Relaxed structures from a DFT study of these cases:
- an inhibitor layer of trimethoxy(propyl)silane (bound by Si(nPr)(OMe)3 + H* → SiC5H13O2* + CH4O) on β-Si3N4(0001) with 6.0 OH and 6.0 NH per nm²
- a full inhibitor layer of trimethoxy(propyl)silane (bound by Si(nPr)(OMe)3 + H* → SiC5H13O2* + CH4O) on β-Si3N4(0001) with 6.0 OH and 6.0 NH per nm²

They can include metastable forms and reference structures, such as a clean host or a free molecule. Learned potentials proposed many of the starting structures, and made any amorphous part.

A slab (H36N60O9Si45), relaxed in r2SCAN+rVV10 with the first 60 atoms held:
150
Lattice="13.1581 0 0 -6.5791 11.3953 0 0 0 27.5" pbc="T T F"
H 10.907 0.976 6
H 6.859 1.361 6
H 1.971 1.461 6
H 4.328 4.775 6
H 0.28 5.159 6
H 8.55 5.26 6
H -2.251 8.573 6
H 6.859 8.958 6
H 1.971 9.058 6
H 4.546 1.866 6.36
H -0.657 2.727 6.36
H 9.269 3.005 6.359
H -2.033 5.664 6.36
H 5.922 6.525 6.36
H 2.689 6.803 6.359
H 4.546 9.463 6.36
H -0.657 10.323 6.36
H -3.89 10.602 6.359
N 8.772 0 7.197
Si 10.487 0.212 7.197
Si 7.731 1.379 7.197
Si 1.52 2.207 7.197
N -0.203 2.392 7.197
N 4.609 2.426 7.197
N 8.752 2.779 7.197
N 2.193 3.798 7.197
Si 3.908 4.011 7.197
Si 1.152 5.177 7.197
Si 8.099 6.006 7.197
N -1.97 6.225 7.197
N 6.376 6.191 7.197
N 2.173 6.577 7.197
N -4.386 7.597 7.197
Si -2.672 7.809 7.197
Si 7.731 8.975 7.197
Si 1.52 9.804 7.197
N -0.203 9.989 7.197
N 4.609 10.023 7.197
N -4.406 10.375 7.197
N 4.386 0 8.649
N 10.985 1.02 8.649
N 1.97 1.372 8.649
N 6.783 1.406 8.649
Si 5.059 1.591 8.649
Si -1.152 2.42 8.649
Si 9.251 3.586 8.649
N -2.193 3.799 8.649
N 4.406 4.818 8.649
N 0.203 5.205 8.649
N 8.549 5.171 8.649
Si -1.52 5.389 8.649
Si 5.427 6.218 8.649
Si 2.672 7.384 8.649
N 4.386 7.597 8.649
N -2.173 8.617 8.649
N 1.97 8.969 8.649
N 6.782 9.003 8.649
Si 5.059 9.188 8.649
Si -1.152 10.017 8.649
Si -3.908 11.183 8.649
N 8.772 0 10.119
Si 10.492 0.198 10.097
Si 7.742 1.393 10.098
Si 1.507 2.208 10.096
N -0.218 2.395 10.097
N 4.616 2.409 10.101
N 8.768 2.793 10.101
N 2.196 3.797 10.12
Si 3.917 3.997 10.098
Si 1.161 5.184 10.099
Si 8.085 6.006 10.101
N -1.961 6.212 10.1
N 6.359 6.195 10.098
N 2.183 6.588 10.101
N 8.769 7.596 10.115
Si -2.669 7.799 10.097
Si 7.739 8.987 10.098
Si 1.503 9.807 10.097
N -0.221 9.994 10.099
N 4.611 10.004 10.099
N -4.396 10.39 10.099
N 10.997 0.993 11.548
N 1.948 1.376 11.546
N 6.803 1.429 11.55
N 4.421 4.794 11.549
N -2.191 8.615 11.539
N 1.942 8.972 11.548
N 6.797 9.028 11.548
Si 5.084 1.587 11.563
Si -1.165 2.405 11.556
Si 9.25 3.609 11.567
N 0.222 5.205 11.556
N 8.525 5.176 11.552
Si -1.503 5.394 11.568
Si 5.421 6.206 11.565
Si 2.664 7.403 11.562
Si 5.077 9.183 11.562
Si -1.169 10.002 11.561
Si -3.912 11.199 11.563
N 4.386 0.004 11.664
N -2.187 3.799 11.659
N 4.385 7.595 11.664
N -1.988 6.286 12.931
Si 10.469 0.222 13.014
Si 7.735 1.36 13.017
Si 1.542 2.214 13.009
N -0.162 2.413 12.962
N 4.578 2.444 12.972
N 8.761 2.733 12.967
Si 3.904 4.019 13.013
Si 1.157 5.153 13.004
Si 8.133 6.017 13.027
N 6.42 6.22 12.966
N 2.179 6.529 12.974
Si -2.689 7.826 13.012
Si 7.727 8.959 13.017
Si 1.533 9.815 13.014
N -0.167 10.015 12.963
N 4.566 10.04 12.968
N -4.41 10.341 12.974
N 2.205 3.796 13.148
N -4.389 7.607 13.141
N 2.194 11.394 13.146
H 4.114 1.823 13.634
H 9.519 2.663 13.644
H -0.484 3.126 13.614
H 2.963 6.428 13.619
H 6.117 6.934 13.628
H 4.099 9.419 13.629
H -3.635 10.237 13.63
H -0.484 10.71 13.637
H -1.981 5.758 13.795
H 1.873 0.442 14.246
H 11.856 1.389 14.231
H 5.266 5.214 14.241
H 1.86 8.029 14.226
H 6.015 9.561 14.241
O 10.938 1.085 14.318
O 6.757 1.322 14.323
O 2.055 1.394 14.324
H 6.034 1.964 14.253
H 8.415 4.248 14.283
O 4.351 4.893 14.319
O 0.137 5.115 14.301
O 8.608 5.195 14.348
O -2.248 8.695 14.323
O 6.743 8.923 14.319
H -1.316 8.958 14.286
O 2.055 8.977 14.315
H 0.566 4.859 15.123

A slab (C10H60N60O13Si47), relaxed in r2SCAN+rVV10 with the first 60 atoms held:
190
Lattice="13.1581 0 0 -6.5791 11.3953 0 0 0 27.5" pbc="T T F"
H 10.907 0.976 6
H 6.859 1.361 6
H 1.971 1.461 6
H 4.328 4.775 6
H 0.28 5.159 6
H 8.55 5.26 6
H -2.251 8.573 6
H 6.859 8.958 6
H 1.971 9.058 6
H 4.546 1.866 6.36
H -0.657 2.727 6.36
H 9.269 3.005 6.359
H -2.033 5.664 6.36
H 5.922 6.525 6.36
H 2.689 6.803 6.359
H 4.546 9.463 6.36
H -0.657 10.323 6.36
H -3.89 10.602 6.359
N 8.772 0 7.197
Si 10.487 0.212 7.197
Si 7.731 1.379 7.197
Si 1.52 2.207 7.197
N -0.203 2.392 7.197
N 4.609 2.426 7.197
N 8.752 2.779 7.197
N 2.193 3.798 7.197
Si 3.908 4.011 7.197
Si 1.152 5.177 7.197
Si 8.099 6.006 7.197
N -1.97 6.225 7.197
N 6.376 6.191 7.197
N 2.173 6.577 7.197
N -4.386 7.597 7.197
Si -2.672 7.809 7.197
Si 7.731 8.975 7.197
Si 1.52 9.804 7.197
N -0.203 9.989 7.197
N 4.609 10.023 7.197
N -4.406 10.375 7.197
N 4.386 0 8.649
N 10.985 1.02 8.649
N 1.97 1.372 8.649
N 6.783 1.406 8.649
Si 5.059 1.591 8.649
Si -1.152 2.42 8.649
Si 9.251 3.586 8.649
N -2.193 3.799 8.649
N 4.406 4.818 8.649
N 0.203 5.205 8.649
N 8.549 5.171 8.649
Si -1.52 5.389 8.649
Si 5.427 6.218 8.649
Si 2.672 7.384 8.649
N 4.386 7.597 8.649
N -2.173 8.617 8.649
N 1.97 8.969 8.649
N 6.782 9.003 8.649
Si 5.059 9.188 8.649
Si -1.152 10.017 8.649
Si -3.908 11.183 8.649
N 8.776 0.001 10.114
Si 10.496 0.198 10.094
Si 7.742 1.388 10.097
Si 1.507 2.208 10.096
N -0.219 2.397 10.097
N 4.615 2.412 10.098
N 8.764 2.792 10.101
N 2.193 3.797 10.115
Si 3.912 4.001 10.097
Si 1.163 5.188 10.097
Si 8.079 6.008 10.094
N -1.962 6.21 10.098
N 6.356 6.198 10.099
N 2.178 6.596 10.102
N 8.767 7.595 10.118
Si -2.671 7.796 10.096
Si 7.737 8.988 10.108
Si 1.509 9.807 10.098
N -0.217 9.986 10.097
N 4.624 10.01 10.1
N -4.394 10.387 10.101
N 10.991 1.004 11.54
N 1.948 1.372 11.545
N 4.391 4.815 11.541
N 8.514 5.174 11.544
N -2.187 8.603 11.546
N 1.959 8.988 11.55
N 6.8 1.414 11.551
Si 5.078 1.59 11.561
Si -1.16 2.407 11.559
Si 9.245 3.61 11.561
N 0.222 5.206 11.552
Si -1.498 5.39 11.562
Si 5.405 6.21 11.559
Si 2.666 7.413 11.566
N 6.805 9.03 11.576
Si 5.079 9.192 11.572
Si -1.161 9.993 11.559
Si -3.898 11.203 11.559
N -2.191 3.799 11.669
N 4.386 7.605 11.653
N -2.181 11.391 11.654
N 4.588 2.477 12.922
N -2.014 6.262 12.933
N -0.155 9.982 12.95
N 4.562 10.057 12.949
Si 10.471 0.219 12.997
Si 7.726 1.362 13
Si 1.562 2.218 13.009
N -0.154 2.414 12.963
N 8.752 2.742 12.977
Si 3.898 4.022 13.007
Si 1.168 5.171 12.998
Si 8.108 6.023 13.004
N 6.405 6.22 12.96
N 2.161 6.549 12.96
Si -2.695 7.812 13.004
Si 7.739 8.981 13.038
Si 1.546 9.818 13.015
N -4.375 10.341 12.978
N 8.776 0.014 13.134
N 2.197 3.805 13.135
N 8.764 7.604 13.139
H 9.549 2.605 13.6
H -0.469 3.122 13.622
H -3.594 10.252 13.626
H -2.262 5.656 13.706
H 2.857 6.603 13.699
H 6.012 6.83 13.676
H 4.309 9.44 13.717
H -0.549 10.564 13.682
H 4.614 1.954 13.788
H 8.458 4.207 14.136
H 1.91 0.438 14.213
H 11.82 1.425 14.215
O 10.9 1.121 14.297
O 6.721 1.338 14.314
O 2.046 1.394 14.332
O 0.187 5.137 14.307
H 5.26 5.144 14.31
O 8.605 5.159 14.301
O 4.342 4.838 14.352
O -2.256 8.629 14.36
O 6.856 9.042 14.391
O 2.038 9.069 14.379
H -1.3 8.594 14.502
H 1.535 8.273 14.618
H -2.195 3.815 14.965
H 7.174 1.05 15.111
O 4.933 7.741 15.395
H 0.021 0.427 15.459
O 0.184 7.416 15.65
Si 0.014 5.778 15.784
Si 6.119 8.807 15.815
H 1.692 3.426 15.999
C -2.023 3.841 16.047
H 3.483 6.417 15.992
H 8.686 7.222 15.961
H -2.422 5.967 16.112
H 4.526 10.631 16.093
H -1.186 3.156 16.228
H 9.649 2.314 16.419
C -1.641 5.274 16.45
H 7.338 6.155 16.39
C 3.983 7.306 16.372
C 13.011 0.164 16.505
H 9.044 3.978 16.576
H 3.243 8.09 16.552
H 0.461 9.221 16.57
C 5.472 10.363 16.573
C 7.926 7.017 16.719
H -4.82 10.521 16.676
C 9.897 3.321 16.762
O 1.241 5.323 16.755
C 0.041 8.244 16.81
C 1.667 3.976 16.944
O 7.107 8.157 16.935
H 12.525 1.033 16.962
H 1.818 0.834 17.113
H -1.016 8.355 17.066
C -5.374 11.327 17.167
H 4.478 7.05 17.314
H 2.677 3.998 17.354
H -1.616 5.357 17.543
H 1.008 3.459 17.649
H 5.238 10.135 17.62
H 8.417 6.77 17.661
H 0.585 7.824 17.66
H 10.06 3.28 17.842
H -5.487 11.041 18.216
